Relaxed structures from a DFT study of an O vacancy near the interface of monoclinic HfO2(001) on amorphous SiO2

They can include metastable forms and reference structures, such as a clean host or a free molecule. Learned potentials proposed many of the starting structures, and made any amorphous part.

A periodic cell (Hf100O355Si78, charge -2), relaxed in HSE06:
533
Lattice="11.5873 11.5557 0 -11.3424 11.5557 0 0 0 26.6217" pbc="T T T"
O 0.64 15.618 0.042
O -0.703 1.655 0.091
O 0.586 4.084 0.113
O 2.874 8.658 0.101
O -3.515 8.833 0.099
O 7.923 8.818 0.087
O -8.102 11.295 0.053
O 3.463 11.329 0.11
O -0.864 13.363 0.101
O 2.98 20.16 0.056
O 1.195 6.741 0.23
O 1.273 18.266 0.184
O 6.263 15.707 0.308
O -5.251 15.705 0.363
O 0.579 9.315 0.507
O 2.9 13.861 0.511
O -1.704 16.842 0.534
O 0.703 20.835 0.522
O -1.822 5.277 0.578
O -3.969 11.813 0.633
O 7.662 11.855 0.624
O -6.005 7.013 0.744
Hf -5.913 11.442 0.662
Hf 5.788 11.445 0.662
O 5.441 7.053 0.798
Hf 3.674 18.346 0.936
Hf -1.348 20.582 0.944
Hf 3.529 6.791 0.978
Hf -1.467 8.998 0.96
Hf -3.712 4.496 1.244
Hf 0.885 13.787 1.218
Hf 1.099 2.254 1.252
Hf -3.644 16.048 1.257
Hf -2.298 12.34 1.387
Hf 9.396 12.397 1.36
Hf 4.845 14.754 1.391
Hf -9.056 10.111 1.508
Hf -6.728 14.727 1.473
Hf 0.155 5.569 1.612
Hf 2.425 10.117 1.553
Hf 0.235 17.143 1.575
Hf -4.649 8.006 1.671
Hf 6.824 8.023 1.681
O 3.615 4.948 1.831
O -10.14 11.83 1.795
O 1.318 11.88 1.779
O -3.051 14.236 1.804
O 8.477 14.261 1.785
O 3.739 16.465 1.763
O -5.624 9.723 1.872
O 5.872 9.786 1.897
O -0.837 7.354 2.006
O -0.72 18.911 1.996
O -1.356 10.693 2.383
O 10.165 10.711 2.369
O -5.875 13.019 2.401
O 5.605 13.012 2.356
O -3.581 17.785 2.447
O -3.72 6.167 2.472
O -8.173 8.346 2.547
O 1.027 15.338 2.534
O 0.966 3.85 2.631
O 3.309 8.398 2.581
O -2.853 8.668 2.716
O 8.633 8.713 2.71
O -7.587 10.962 2.749
O -0.522 13.313 2.74
O -0.614 1.764 2.756
O 1.694 6.343 2.825
O 3.838 10.982 2.818
O 6.438 15.572 2.823
O 1.789 17.831 2.816
O -4.931 15.647 2.892
O 3.667 14.417 3.226
O -1.016 16.684 3.241
O -1.125 5.129 3.256
O 1.242 9.753 3.265
O -3.202 12.123 3.29
O 8.319 12.141 3.268
O 1.398 21.302 3.296
O -5.578 7.581 3.485
O 5.929 7.64 3.522
O -7.529 14.588 3.515
Hf -11.112 11.575 3.628
Hf 0.327 11.568 3.638
Hf 2.638 4.671 3.737
Hf -1.96 6.972 3.702
Hf -6.633 9.358 3.718
Hf 7.304 13.843 3.665
Hf -4.212 13.866 3.688
Hf 2.739 16.186 3.684
Hf -1.853 18.544 3.69
Hf 4.85 9.384 3.75
Hf -7.377 12.638 4.004
Hf 4.098 12.626 4.031
Hf -0.568 3.347 4.14
Hf 1.78 7.966 4.129
Hf -2.802 10.307 4.084
Hf 8.684 10.338 4.073
Hf -0.493 14.918 4.149
Hf 1.891 19.501 4.108
Hf -5.141 5.694 4.168
Hf -5.012 17.291 4.181
O -9.403 12.438 4.371
O 2.055 12.358 4.413
O -2.596 3.061 4.502
O 4.336 5.538 4.487
O -4.811 10.033 4.453
O 6.672 10.078 4.459
O -2.486 14.594 4.521
O 4.448 16.947 4.477
O -0.232 7.585 4.568
O -0.116 19.128 4.559
O -0.924 10.564 5.039
O 10.551 10.562 5.041
O 5.998 12.897 5.029
O -3.244 5.944 5.123
O -7.823 8.252 5.148
O -5.466 12.868 5.055
O 1.425 15.198 5.096
O -3.113 17.503 5.125
O 1.33 3.646 5.155
O 3.65 8.288 5.174
O -7.098 10.726 5.327
O -0.191 13.029 5.338
O -0.303 1.477 5.353
O 2.067 6.095 5.427
O -2.509 8.393 5.375
O 4.395 10.748 5.365
O -4.742 15.347 5.412
O 6.738 15.354 5.389
O 2.192 17.627 5.41
O -2.388 19.954 5.371
O 1.367 8.997 5.931
O -3.184 11.298 5.925
O 8.295 11.329 5.92
O 3.723 13.618 5.903
O 1.491 20.509 5.928
O -0.954 4.392 5.967
O -5.506 6.606 6.045
O -7.734 13.514 5.983
O -0.842 15.941 5.963
O 5.978 6.607 6.095
Hf 1.606 1.754 6.287
Hf -2.963 4.069 6.33
Hf -0.607 8.632 6.333
Hf -5.192 10.982 6.269
Hf 6.304 10.983 6.29
Hf 1.717 13.307 6.27
Hf -2.864 15.621 6.339
Hf -0.485 20.188 6.324
Hf 3.946 6.385 6.378
Hf 4.054 17.925 6.357
Hf -8.357 9.662 6.723
Hf 3.117 9.678 6.745
Hf -1.443 11.983 6.698
Hf 10.042 11.987 6.699
Hf -6.028 14.309 6.708
Hf 5.452 14.326 6.704
Hf 0.78 5.07 6.79
Hf -3.763 7.36 6.78
Hf 0.895 16.63 6.774
Hf -3.623 18.923 6.79
O -9.366 11.427 7.015
O 2.144 11.465 7.047
O 4.339 4.532 7.119
O -4.75 9.135 7.1
O 6.731 9.146 7.11
O -2.373 13.798 7.135
O 9.101 13.804 7.136
O 4.494 16.102 7.141
O -0.149 6.867 7.238
O -0.033 18.417 7.231
O -0.585 10.294 7.641
O -0.463 21.844 7.644
O 1.659 3.363 7.741
O -5.127 12.612 7.667
O 6.339 12.627 7.657
O 1.777 14.924 7.71
O -2.888 5.669 7.774
O -7.46 7.967 7.76
O 4.01 7.984 7.779
O -2.765 17.224 7.774
O -6.683 10.534 7.918
O 4.797 10.537 7.939
O 0.228 12.858 7.947
O 0.11 1.301 7.962
O 2.456 5.938 8.049
O -2.108 8.204 8.036
O -4.313 15.194 7.999
O 7.152 15.194 7.994
O 2.574 17.483 8.036
O -1.979 19.761 8.042
O 2.014 9.317 8.513
O -2.513 11.646 8.519
O 8.953 11.648 8.519
O 4.409 13.999 8.536
O 2.144 20.867 8.511
O -0.305 4.717 8.63
O -7.026 14.017 8.571
O -0.182 16.272 8.62
O -4.8 7.042 8.679
O 6.685 7.056 8.699
Hf -5.796 8.817 8.919
Hf 5.678 8.821 8.937
Hf -10.374 11.116 8.862
Hf 1.089 11.126 8.865
Hf -3.433 13.436 8.891
Hf 8.041 13.439 8.892
Hf 3.326 4.218 8.967
Hf 3.447 15.772 8.96
Hf -1.23 6.521 9.06
Hf -1.106 18.074 9.06
Hf -2.086 9.844 9.346
Hf -6.632 12.162 9.273
Hf 4.832 12.167 9.277
Hf 0.167 2.9 9.376
Hf -4.36 5.214 9.424
Hf 2.495 7.567 9.447
Hf 9.384 9.849 9.35
Hf 0.285 14.458 9.363
Hf -4.234 16.773 9.423
Hf 2.615 19.116 9.439
O -8.635 11.839 9.645
O -4.071 9.539 9.728
O 7.401 9.548 9.738
O 2.834 11.821 9.666
O -6.242 16.479 9.85
O -1.823 2.447 9.877
O 0.531 7.118 9.921
O -1.702 13.998 9.867
O 5.221 16.457 9.86
O 0.653 18.668 9.918
O -0.209 10.14 10.197
O -0.084 21.695 10.201
O 2.027 3.187 10.319
O -4.75 12.399 10.255
O 6.714 12.407 10.252
O 2.145 14.74 10.303
O -2.504 5.386 10.404
O -7.04 7.742 10.388
O 4.427 7.749 10.396
O -2.378 16.934 10.393
O -6.327 10.233 10.501
O 5.146 10.236 10.516
O 0.592 12.553 10.546
O -4.007 14.852 10.528
O 7.462 14.856 10.531
O 0.47 0.997 10.556
O 2.835 5.606 10.637
O 2.956 17.158 10.632
O -1.768 7.912 10.739
O -1.644 19.462 10.745
O 2.11 8.841 11.113
O -2.494 10.951 11.137
O 8.976 10.959 11.143
O -7.019 13.164 11.075
O 4.445 13.185 11.068
O 2.231 20.387 11.107
O -0.209 3.878 11.261
O -0.088 15.431 11.252
O -4.75 6.129 11.523
Hf -9.014 12.77 11.517
Hf 2.449 12.77 11.516
O -4.622 17.683 11.527
Hf -2.245 3.635 11.583
Hf 4.717 5.935 11.614
Hf -4.402 10.456 11.593
Hf 7.069 10.46 11.603
Hf -2.126 15.185 11.571
Hf 4.834 17.486 11.615
Hf 0.118 8.249 11.707
Hf 0.239 19.802 11.708
Hf -0.707 11.533 11.82
Hf 10.763 11.534 11.833
Hf -5.209 13.755 11.785
Hf 6.257 13.761 11.787
Hf -7.613 9.464 11.884
Hf 3.854 9.471 11.893
Hf 1.56 4.593 12.029
Hf 1.677 16.149 12.022
O -8.455 11.133 12.33
O 3.026 11.148 12.347
Hf -3.05 7.033 12.381
O -3.936 8.762 12.381
O 7.533 8.765 12.388
Hf -2.927 18.589 12.388
O -6.33 15.415 12.474
O 5.135 15.415 12.489
O 1.465 6.871 12.57
O 1.583 18.423 12.569
O -0.444 9.84 12.706
O -0.319 21.391 12.709
O -1.704 13.202 12.791
O 9.759 13.202 12.806
O 2.664 14.448 12.843
O 2.547 2.89 12.852
O -4.138 12.225 12.875
O 7.323 12.231 12.879
O -7.467 7.716 13.001
O 4.005 7.716 13
O -3.726 14.625 13.035
O 7.739 14.629 13.041
O -2.109 4.941 13.095
O -6.015 10.511 13.076
O 5.454 10.505 13.088
O -1.994 16.5 13.073
O -0.977 7.07 13.187
O -10.655 12.205 13.168
O 0.806 12.201 13.155
O -0.855 18.623 13.199
O 3.296 5.391 13.265
O 3.412 16.948 13.266
Si -7.337 14.671 13.533
Si 4.119 14.665 13.535
Si 2.721 6.88 13.581
O -6.554 13.165 13.6
O 4.9 13.158 13.602
Si -3.092 13.258 13.633
Si 8.368 13.261 13.643
Si 2.836 18.436 13.585
O 0.482 4.781 13.659
O 0.598 16.331 13.652
Si -0.872 5.579 13.942
Si -0.76 17.122 13.934
Si -6.311 11.614 14.222
Si 5.145 11.609 14.228
O 1.601 9.807 14.263
O 1.715 21.365 14.278
O -3.396 6.92 14.368
O -3.276 18.467 14.373
Si -10.651 11.268 14.472
Si 0.811 11.26 14.456
O -7.42 15.09 15.046
O 4.014 15.077 15.049
O 2.307 7.39 15.062
O -0.692 10.99 15.056
O 10.774 11.002 15.064
O -7.554 11.081 15.061
O 3.91 11.064 15.074
O 2.416 18.95 15.064
O -3.143 13.231 15.256
O 8.307 13.233 15.269
O -5.207 11.795 15.376
O 6.249 11.795 15.382
O -1.046 5.371 15.546
Si 1.613 8.78 15.527
O -0.968 16.871 15.527
Si 1.74 20.346 15.547
O -2.509 9.081 15.594
O 8.973 9.079 15.559
O -9.849 11.937 15.735
O 1.61 11.936 15.718
Si -3.249 7.633 15.784
Si -3.103 19.189 15.782
O 0.068 8.617 15.943
Si -1.11 9.744 16.012
O 0.204 20.207 16.009
Si -0.995 21.316 16.023
Si -4.446 12.928 16.221
Si 7 12.931 16.23
Si -8.565 11.12 16.3
Si 2.883 11.11 16.298
O -4.708 7.826 16.431
O -5.338 14.277 16.444
O 6.106 14.281 16.439
O 6.793 7.82 16.457
Si -6.727 15.129 16.488
Si 4.712 15.122 16.488
O -8.976 9.582 16.671
O 2.452 9.578 16.671
O 4.791 5.143 16.803
O 4.88 16.691 16.803
O -2.455 6.847 16.99
O -2.278 18.425 16.981
Si -1.214 5.822 17.086
Si -1.085 17.345 17.063
O -1.192 10.297 17.509
O 10.184 10.329 17.507
O -7.818 14.51 17.491
O 3.629 14.495 17.496
O 0.316 18.008 17.521
O 0.133 6.561 17.592
O -7.931 11.869 17.567
O 3.507 11.854 17.574
O -6.898 7.679 17.687
O 4.582 7.692 17.668
O -4.108 12.305 17.67
O 7.309 12.318 17.691
Si -5.39 8.296 17.799
Si 6.096 8.283 17.818
Si 4.193 6.137 17.939
O -5.156 9.884 17.869
O 6.336 9.868 17.902
Si 4.328 17.674 17.97
O 2.608 5.99 18.096
O -1.438 4.655 18.233
O -1.356 16.206 18.228
O 2.758 17.493 18.207
Si -8.259 13.242 18.37
Si 3.177 13.228 18.37
O 1.511 1.71 18.699
Si -4.419 11.065 18.694
Si 7.022 11.078 18.724
O 1.604 13.253 18.697
Si 1.201 6.358 18.777
Si 1.307 17.872 18.782
Si -1.39 10.555 19.074
Si 10.046 10.594 19.078
O -4.809 7.694 19.2
O 6.641 7.651 19.222
O 4.928 5.652 19.288
O -2.988 10.651 19.349
O 5.141 17.191 19.275
O 8.455 10.718 19.398
O 10.863 11.934 19.429
O -0.606 11.905 19.458
O 1.349 7.705 19.637
O 1.39 19.249 19.588
Si -0.743 4.364 19.705
O 0.663 5.169 19.727
O -7.339 13.293 19.676
O 4.075 13.28 19.692
Si -0.679 15.905 19.705
O -5.48 11.406 19.849
O 0.72 16.721 19.751
Si 0.398 1.451 19.853
O -0.706 9.358 19.928
O 5.923 11.388 19.861
Si 0.496 13.005 19.855
O -0.629 20.936 19.912
O -0.426 2.821 20.011
O -0.346 14.362 19.992
Si -5.304 6.434 20.081
Si 6.107 6.396 20.094
O -4.051 5.478 20.357
O -9.672 10.092 20.373
O -4.016 16.945 20.351
Si 0.74 8.9 20.508
O 1.822 10.116 20.462
Si 0.817 20.451 20.476
Si -6.511 12.332 20.67
Si 4.928 12.346 20.686
O -1.658 4.851 20.949
O -1.617 16.344 20.947
O -10.141 12.505 21.182
O 1.302 12.546 21.203
O -5.999 6.829 21.497
O 5.439 6.792 21.521
Si -9.25 11.171 21.526
O -7.651 11.481 21.466
O -5.528 13.242 21.547
O 5.951 13.283 21.493
Si -3.119 5.008 21.591
Si 2.191 11.229 21.596
O 3.794 11.549 21.561
Si -3.077 16.511 21.595
O -6.185 15.719 21.997
O 5.361 15.76 21.987
O 0.642 20.001 22.02
O 0.564 8.46 22.057
O 7.875 15.138 22.149
O -3.671 15.118 22.227
Si -5.182 14.524 22.448
Si 6.372 14.555 22.373
Si 4.995 5.661 22.599
Si 5.158 17.258 22.579
O -3.157 6.166 22.744
O -3.085 17.712 22.704
O -9.669 10.479 22.925
O 1.701 10.599 23.024
O 3.515 5.826 23.143
O 3.658 17.375 23.098
Si 0.738 9.317 23.419
Si 0.852 20.879 23.377
O -0.582 21.433 23.837
O -5.467 5.831 23.868
O -0.711 9.786 23.931
O 6.171 14.011 23.89
O -5.359 17.311 23.873
Si -4.072 6.593 24.037
O -5.444 14.005 23.955
Si -3.985 18.114 24.012
O 7.04 8.113 24.266
O -4.352 8.156 24.277
O -1.202 12.228 24.32
O 1.807 16.221 24.342
O 1.622 4.821 24.387
O 8.26 10.325 24.424
O 10.071 12.312 24.356
O -0.108 14.509 24.412
O -0.007 2.822 24.464
O -3.207 10.404 24.478
Si 3.318 16.712 24.548
Si 3.161 5.183 24.603
O 1.333 8.41 24.608
O -7.926 12.898 24.578
O 3.648 12.966 24.595
O 1.382 19.943 24.583
Si 9.764 10.772 24.735
O -0.855 5.291 24.799
Si -1.677 10.745 24.786
O -0.662 17.019 24.752
Si 4.92 13.972 24.892
O 4.247 15.425 24.888
Si -6.723 13.918 24.953
O -7.358 15.398 24.977
Si 0.342 4.247 25.118
O -10.328 11.911 25.073
Si 0.436 15.89 25.059
Si -0.247 1.386 25.154
Si -0.254 13.141 25.212
Si -4.209 9.42 25.307
Si 7.259 9.378 25.274
O -3.213 17.554 25.321
O -3.343 6.006 25.364
O 3.475 6.223 25.739
O -5.542 10.192 25.728
O 5.964 10.216 25.704
O 1.251 12.618 25.683
O 3.56 17.737 25.707
Si -1.78 6.14 25.803
Si -1.67 17.744 25.784
Si -8.955 12.536 25.86
O -1.304 7.648 26.002
Si 2.888 12.643 25.997
O -1.215 19.252 25.995
Si 1.38 8.216 26.209
Si 1.474 19.753 26.178
O -1.519 10.738 26.398
O 9.947 10.696 26.353
O -6.249 13.385 26.424
O 5.338 13.389 26.361
